Relaxed structures: Immm LiC(101) on P63/mmc BN(0001)

4 cells of LiC(101) on 12 of BN(0001), with [010] along [11-20]; the film is strained by +4.0% and +1.2% in the plane and −0.7% along its normal. The learned potential PET-MAD placed the film on the substrate, for up to three pairs of terminations. DFT then relaxed up to 6 Å on each side of the interface, with the rest of the substrate held and the rest of the film rigid, and the same atoms of each slab alone.

The interface (72 B, 56 C, 56 Li and 72 N atoms), relaxed in r2SCAN+rVV10:
256
Lattice="-5.0046 0 0 0 -13.0023 0 0 0 51.2" pbc="T T F"
N -3.737 -12.28 6.514
N -1.235 -12.28 6.514
B -4.988 -11.557 6.514
B -2.486 -11.557 6.514
N -4.988 -10.113 6.514
N -2.486 -10.113 6.514
B -3.737 -9.39 6.514
B -1.234 -9.39 6.514
N -3.737 -7.946 6.514
N -1.235 -7.946 6.514
B -4.988 -7.223 6.514
B -2.486 -7.223 6.514
N -4.988 -5.779 6.514
N -2.486 -5.779 6.514
B -3.737 -5.056 6.514
B -1.234 -5.056 6.514
N -3.737 -3.611 6.514
N -1.235 -3.611 6.514
B -4.988 -2.889 6.514
B -2.486 -2.889 6.514
N -4.988 -1.444 6.514
N -2.486 -1.444 6.514
B -3.737 -0.722 6.514
B -1.234 -0.722 6.514
B -3.763 -12.289 9.837
B -1.261 -12.289 9.837
N -2.512 -11.567 9.837
N -0.01 -11.567 9.837
B -2.512 -10.122 9.837
B -0.01 -10.122 9.837
N -3.763 -9.4 9.837
N -1.261 -9.4 9.837
B -3.763 -7.955 9.837
B -1.261 -7.955 9.837
N -2.512 -7.233 9.837
N -0.01 -7.233 9.837
B -2.512 -5.788 9.837
B -0.01 -5.788 9.837
N -3.763 -5.066 9.837
N -1.261 -5.066 9.837
B -3.763 -3.621 9.837
B -1.261 -3.621 9.837
N -2.512 -2.898 9.837
N -0.01 -2.898 9.837
B -2.512 -1.454 9.837
B -0.01 -1.454 9.837
N -3.763 -0.732 9.837
N -1.261 -0.732 9.837
N -3.753 -12.28 13.206
N -1.251 -12.28 13.206
B -2.502 -11.558 13.206
B 0 -11.558 13.206
N -2.502 -10.113 13.206
N 0 -10.113 13.206
B -3.753 -9.39 13.206
B -1.251 -9.39 13.206
N -3.753 -7.946 13.206
N -1.251 -7.946 13.206
B -2.502 -7.223 13.206
B 0 -7.223 13.206
N -2.502 -5.779 13.206
N 0 -5.779 13.206
B -3.753 -5.056 13.206
B -1.251 -5.056 13.206
N -3.753 -3.612 13.206
N -1.251 -3.612 13.206
B -2.502 -2.889 13.206
B 0 -2.889 13.206
N -2.502 -1.445 13.206
N 0 -1.445 13.206
B -3.753 -0.722 13.206
B -1.251 -0.722 13.206
B -3.753 -12.28 16.441
B -1.251 -12.28 16.441
N -2.502 -11.558 16.441
N 0 -11.558 16.441
B -2.502 -10.113 16.441
B 0 -10.113 16.441
N -3.753 -9.39 16.441
N -1.251 -9.39 16.441
B -3.753 -7.946 16.441
B -1.251 -7.946 16.441
N -2.502 -7.223 16.441
N 0 -7.223 16.441
B -2.502 -5.779 16.441
B 0 -5.779 16.441
N -3.753 -5.056 16.441
N -1.251 -5.056 16.441
B -3.753 -3.612 16.441
B -1.251 -3.612 16.441
N -2.502 -2.889 16.441
N 0 -2.889 16.441
B -2.502 -1.445 16.441
B 0 -1.445 16.441
N -3.753 -0.722 16.441
N -1.251 -0.722 16.441
N -3.733 -12.28 19.767
N -1.231 -12.28 19.767
B -4.984 -11.558 19.768
B -2.482 -11.558 19.767
N -4.984 -10.113 19.77
N -2.482 -10.113 19.769
B -3.733 -9.391 19.773
B -1.231 -9.391 19.773
N -3.733 -7.946 19.777
N -1.231 -7.946 19.778
B -4.984 -7.224 19.779
B -2.482 -7.224 19.777
N -4.984 -5.779 19.778
N -2.482 -5.779 19.781
B -3.733 -5.057 19.778
B -1.231 -5.057 19.778
N -3.733 -3.612 19.774
N -1.231 -3.612 19.773
B -4.984 -2.89 19.772
B -2.482 -2.89 19.773
N -4.984 -1.445 19.77
N -2.482 -1.445 19.769
B -3.733 -0.723 19.768
B -1.231 -0.723 19.768
N -2.465 -2.89 23.022
B -3.717 -12.279 23.106
B -1.215 -12.279 23.107
N -4.968 -11.555 23.085
N -2.466 -11.557 23.102
B -4.968 -10.111 23.05
B -2.466 -10.112 23.088
N -3.717 -9.39 23.066
N -1.214 -9.39 23.059
B -3.72 -7.948 23.117
B -1.21 -7.948 23.113
N -4.968 -7.224 23.097
B -4.968 -5.781 23.126
B -2.465 -5.774 23.144
N -3.717 -5.055 23.115
N -1.214 -5.055 23.117
B -3.713 -3.61 23.079
B -1.218 -3.61 23.082
N -4.968 -2.891 23.114
B -4.968 -1.444 23.116
B -2.466 -1.449 23.067
N -3.716 -0.723 23.105
N -1.216 -0.723 23.112
N -2.465 -7.224 23.195
Li -2.41 -7.254 25.93
Li -4.906 -10.512 26.036
Li -4.909 -3.998 25.99
Li -2.4 -0.748 26.012
C -4.277 -12.645 26.495
C -0.526 -12.645 26.495
C -3.032 -9.392 26.483
C -1.778 -9.392 26.482
C -4.283 -6.141 26.47
C -0.533 -6.142 26.468
C -3.032 -2.892 26.476
C -1.778 -2.891 26.479
Li -2.402 -11.546 27.182
Li -4.908 -8.286 27.171
Li -2.406 -5.06 27.169
Li -4.906 -1.798 27.18
Li -4.906 -5.993 28.748
Li -4.904 -12.499 28.764
Li -2.403 -9.239 28.751
Li -2.402 -2.749 28.754
C -1.775 -11.425 29.449
C -4.278 -8.173 29.445
C -0.527 -8.175 29.449
C -3.029 -4.928 29.448
C -1.776 -4.926 29.444
C -4.277 -1.678 29.449
C -3.028 -11.426 29.453
C -0.526 -1.679 29.453
Li -4.903 -10.359 30.148
Li -2.401 -7.11 30.147
Li -4.903 -3.864 30.149
Li -2.4 -0.612 30.149
Li -2.386 -11.28 31.711
Li -4.888 -8.03 31.711
Li -2.386 -4.779 31.711
Li -4.888 -1.529 31.711
C -0.511 -10.264 32.411
C -4.272 -10.152 32.409
C -3.014 -7.014 32.411
C -1.77 -6.901 32.409
C -0.511 -3.763 32.411
C -4.272 -3.651 32.409
C -3.014 -0.512 32.411
C -1.77 -0.4 32.409
Li -4.905 -12.39 33.108
Li -2.403 -9.14 33.108
Li -4.905 -5.889 33.108
Li -2.403 -2.639 33.108
Li -4.888 -10.053 34.663
Li -2.386 -6.802 34.663
Li -4.888 -3.552 34.663
Li -2.386 -0.301 34.663
C -0.511 -12.287 35.362
C -4.272 -12.175 35.36
C -3.014 -9.037 35.362
C -1.77 -8.924 35.36
C -0.511 -5.786 35.362
C -4.272 -5.674 35.36
C -3.014 -2.535 35.362
C -1.77 -2.423 35.36
Li -2.403 -11.163 36.06
Li -4.905 -7.912 36.06
Li -2.403 -4.662 36.06
Li -4.905 -1.411 36.06
Li -4.888 -12.076 37.614
Li -2.386 -8.825 37.614
Li -4.888 -5.575 37.614
Li -2.386 -2.324 37.614
C -3.014 -11.06 38.314
C -1.77 -10.947 38.312
C -0.511 -7.809 38.314
C -4.272 -7.697 38.312
C -3.014 -4.559 38.314
C -1.77 -4.446 38.312
C -0.511 -1.308 38.314
C -4.272 -1.196 38.312
Li -4.905 -9.935 39.011
Li -2.403 -6.685 39.011
Li -4.905 -3.434 39.011
Li -2.403 -0.184 39.011
Li -2.378 -10.857 40.561
Li -4.881 -7.606 40.561
Li -2.378 -4.355 40.561
Li -4.881 -1.105 40.561
C -4.258 -9.783 41.254
C -0.504 -9.793 41.258
C -3.007 -6.542 41.258
C -1.756 -6.532 41.254
C -4.258 -3.282 41.254
C -0.504 -3.292 41.258
C -3.007 -0.041 41.258
C -1.756 -0.031 41.254
Li -4.895 -11.959 41.966
Li -2.393 -8.708 41.966
Li -4.895 -5.457 41.966
Li -2.393 -2.207 41.966
Li -2.38 -12.903 43.531
Li -4.882 -9.653 43.531
Li -2.38 -6.402 43.531
Li -4.882 -3.152 43.531
C -4.259 -11.783 44.224
C -0.506 -11.79 44.221
C -3.008 -8.54 44.221
C -1.757 -8.533 44.224
C -4.259 -5.282 44.224
C -0.506 -5.289 44.221
C -3.008 -2.038 44.221
C -1.757 -2.032 44.224
Li -2.385 -10.655 44.692
Li -4.887 -7.404 44.692
Li -2.385 -4.154 44.692
Li -4.887 -0.903 44.692

The strained slab of Immm LiC(101) alone (56 C and 56 Li atoms), relaxed in r2SCAN+rVV10:
112
Lattice="-5.0046 0 0 0 -13.0023 0 0 0 32" pbc="T T F"
Li -4.901 -10.525 6.657
Li -2.399 -7.275 6.657
Li -4.901 -4.024 6.657
Li -2.399 -0.773 6.657
C -4.273 -12.661 7.125
C -0.523 -12.66 7.125
C -3.025 -9.41 7.125
C -1.771 -9.41 7.125
C -4.273 -6.159 7.125
C -0.523 -6.159 7.125
C -3.025 -2.909 7.125
C -1.771 -2.909 7.125
Li -2.397 -11.56 7.821
Li -4.9 -8.309 7.821
Li -2.397 -5.059 7.821
Li -4.9 -1.808 7.821
Li -4.897 -12.502 9.399
Li -2.395 -9.251 9.399
Li -4.897 -6 9.399
Li -2.394 -2.75 9.399
C -3.02 -11.43 10.092
C -1.766 -11.428 10.089
C -4.269 -8.178 10.089
C -0.518 -8.179 10.092
C -3.02 -4.929 10.092
C -1.766 -4.927 10.089
C -4.269 -1.677 10.089
C -0.518 -1.678 10.092
Li -4.893 -10.363 10.791
Li -2.391 -7.112 10.791
Li -4.893 -3.861 10.791
Li -2.391 -0.611 10.791
Li -2.369 -11.275 12.349
Li -4.871 -8.024 12.349
Li -2.369 -4.774 12.349
Li -4.871 -1.523 12.349
C -0.494 -10.259 13.049
C -4.255 -10.147 13.047
C -2.996 -7.008 13.049
C -1.752 -6.896 13.047
C -0.494 -3.758 13.049
C -4.255 -3.646 13.047
C -2.996 -0.507 13.049
C -1.752 -0.395 13.047
Li -4.888 -12.385 13.746
Li -2.385 -9.135 13.746
Li -4.888 -5.884 13.746
Li -2.385 -2.634 13.746
Li -4.871 -10.047 15.3
Li -2.369 -6.797 15.3
Li -4.871 -3.546 15.3
Li -2.369 -0.296 15.3
C -0.494 -12.282 16
C -4.255 -12.17 15.998
C -2.996 -9.031 16
C -1.752 -8.919 15.998
C -0.494 -5.781 16
C -4.255 -5.668 15.998
C -2.996 -2.53 16
C -1.752 -2.418 15.998
Li -2.385 -11.158 16.697
Li -4.888 -7.907 16.697
Li -2.385 -4.657 16.697
Li -4.888 -1.406 16.697
Li -4.871 -12.07 18.252
Li -2.369 -8.82 18.252
Li -4.871 -5.569 18.252
Li -2.369 -2.319 18.252
C -1.752 -10.942 18.949
C -4.255 -7.691 18.949
C -1.752 -4.441 18.949
C -4.255 -1.19 18.949
C -2.996 -11.054 18.951
C -0.494 -7.804 18.951
C -2.996 -4.553 18.951
C -0.494 -1.303 18.951
Li -4.888 -9.93 19.649
Li -2.385 -6.679 19.649
Li -4.888 -3.429 19.649
Li -2.385 -0.178 19.649
Li -2.361 -10.851 21.199
Li -4.863 -7.601 21.199
Li -2.361 -4.35 21.199
Li -4.863 -1.1 21.199
C -4.241 -9.777 21.892
C -0.487 -9.787 21.896
C -2.989 -6.537 21.896
C -1.739 -6.527 21.892
C -4.241 -3.276 21.892
C -0.487 -3.286 21.896
C -2.989 -0.036 21.896
C -1.739 -0.026 21.892
Li -4.878 -11.953 22.603
Li -2.376 -8.703 22.603
Li -4.878 -5.452 22.603
Li -2.376 -2.201 22.603
Li -2.362 -12.898 24.169
Li -4.865 -9.648 24.169
Li -2.362 -6.397 24.169
Li -4.865 -3.147 24.169
C -4.242 -11.778 24.862
C -0.489 -11.785 24.859
C -2.991 -8.534 24.859
C -1.74 -8.528 24.862
C -4.242 -5.277 24.862
C -0.489 -5.284 24.859
C -2.991 -2.033 24.859
C -1.74 -2.026 24.862
Li -2.368 -10.65 25.33
Li -4.87 -7.399 25.33
Li -2.368 -4.148 25.33
Li -4.87 -0.898 25.33
